Relaxed structures: MgS/ZnS0.1875Se0.8125 on GaAs(001)

Each layer is strained to the substrate's lattice, and an alloy is one quasirandom cell.

A superlattice of the two layers (Mg24S29Se19Zn24), relaxed in r2SCAN:
96
Lattice="7.9917 0 0 0 7.9917 0 0 0 33.4977" pbc="T T T"
Mg 0.001 0.063 0.705
Mg 0.013 3.929 0.683
Mg 3.986 3.988 0.747
Mg 3.998 0.005 0.769
S 1.982 0.012 2.144
S 6.013 0.012 2.142
S 1.982 3.981 2.138
S 6.013 3.982 2.116
Mg 1.985 5.991 3.535
Mg 6.009 5.986 3.527
Mg 1.996 1.998 3.562
Mg 5.998 2.004 3.554
S 3.999 5.991 4.927
S 3.999 1.999 4.955
S 7.991 1.999 4.963
S 7.991 5.991 4.953
Mg 0.001 3.998 6.364
Mg 3.996 4.003 6.354
Mg 0 7.989 6.361
Mg 3.997 7.984 6.351
S 2.001 3.998 7.764
S 5.991 3.998 7.763
S 2.001 7.99 7.763
S 5.991 7.99 7.762
Mg 1.998 1.999 9.172
Mg 5.993 1.998 9.168
Mg 1.998 5.993 9.175
Mg 5.994 5.994 9.171
S 3.998 2 10.576
S 7.989 2 10.578
S 3.998 5.992 10.577
S 7.989 5.992 10.578
Mg 3.997 0 11.979
Mg 4.002 3.997 11.988
Mg 7.983 3.998 11.993
Mg 7.989 7.991 11.984
S 2 4 13.384
S 5.99 4 13.413
S 2 7.989 13.381
S 5.99 7.989 13.39
Mg 1.999 1.999 14.779
Mg 5.988 1.986 14.805
Mg 2.007 5.994 14.792
Mg 5.982 6.007 14.817
S 0.01 1.989 16.182
S 3.981 1.986 16.197
S 0.01 6.008 16.188
S 3.982 6.006 16.226
Zn 7.989 3.998 17.428
Zn 0.057 0.004 17.472
Zn 3.928 0.017 17.507
Zn 3.99 3.981 17.463
S 1.978 0.017 18.833
Se 6.004 0.013 18.833
Se 1.98 3.985 18.849
Se 6.005 3.982 18.863
Zn 1.934 1.937 20.21
Zn 6 6.01 20.231
Zn 1.987 6.063 20.156
Zn 6.066 1.978 20.283
S 0.026 1.972 21.603
Se 3.976 1.976 21.587
Se 0.022 6.012 21.609
Se 3.971 6.019 21.595
Zn 0.018 3.926 22.925
Zn 3.929 0.008 23.035
Zn 0.061 0.059 22.988
Zn 3.985 3.991 22.967
Se 6.003 0.011 24.349
S 1.985 0.013 24.354
Se 1.99 3.989 24.364
Se 6.007 3.986 24.355
Zn 1.997 1.934 25.709
Zn 1.992 6.064 25.692
Zn 5.993 1.986 25.779
Zn 6.002 6.007 25.758
Se 0.024 6.019 27.145
Se 3.975 6.015 27.147
Se 0.023 1.978 27.151
Se 3.972 1.972 27.15
Zn 0.022 4.002 28.524
Zn 3.978 3.986 28.532
Zn 0.066 0 28.594
Zn 3.931 0.004 28.606
S 1.99 0.012 29.95
Se 6.003 0.006 29.938
Se 6.004 3.979 29.922
Se 1.993 3.987 29.954
Zn 1.937 1.935 31.325
Zn 5.997 5.987 31.319
Zn 1.995 6.061 31.274
Zn 6.066 1.991 31.37
S 0.016 1.985 32.696
Se 3.989 1.986 32.695
Se 0.013 6.002 32.71
Se 3.984 6.003 32.706
